Relaxed surfaces of Cs2TeAs6 (P1)

Miller indices refer to the conventional cell with roughly a = 7.7 Å, b = 7.7 Å, c = 6.8 Å, alpha = 90.4°, beta = 85.2°, gamma = 62.2°. A slab's termination, or an adsorbate's site, needn't be the most stable one. Unless it was free, the lattice is the bulk crystal's, which may come from another functional.

A (001) slab (24 As, 8 Cs and 4 Te atoms), relaxed in r2SCAN+rVV10 with the first 12 atoms held:
36
Lattice="7.6431 0 0 -0.4059 13.3862 0 0 0 29.8897" pbc="T T F"
As 0.058 1.984 13.202
As 3.954 6.294 13.225
As 3.677 8.677 13.202
As -0.071 12.987 13.225
Cs 7.313 5.249 14.945
Cs 3.289 11.942 14.945
As 6.405 0.915 16.533
As 2.38 7.608 16.533
As 1.267 0.955 16.559
As 4.885 7.648 16.559
As -0.001 2.812 17.645
As 3.618 9.505 17.645
Cs 3.285 11.617 8.519
As 6.304 0.549 9.842
As 1.163 0.578 9.785
As 2.368 7.127 9.786
As 4.868 7.137 9.791
As -0.066 2.447 10.892
As 3.615 9.01 10.872
As 1.492 12.52 11.494
As 5.581 5.776 11.578
Te 1.816 5.651 11.788
Te 5.417 12.351 11.775
Cs -0.169 9.015 12.14
Cs 3.846 2.394 12.196
As 5.566 6.229 18.3
As 1.578 12.926 18.286
Te 1.857 6.017 18.447
Te 5.442 12.811 18.538
Cs -0.134 9.565 18.707
Cs 3.876 2.715 18.85
As 0.079 2.371 19.953
As 3.944 6.736 19.974
As 3.646 9.092 19.964
As -0.033 13.38 19.978
Cs 7.263 5.608 21.343
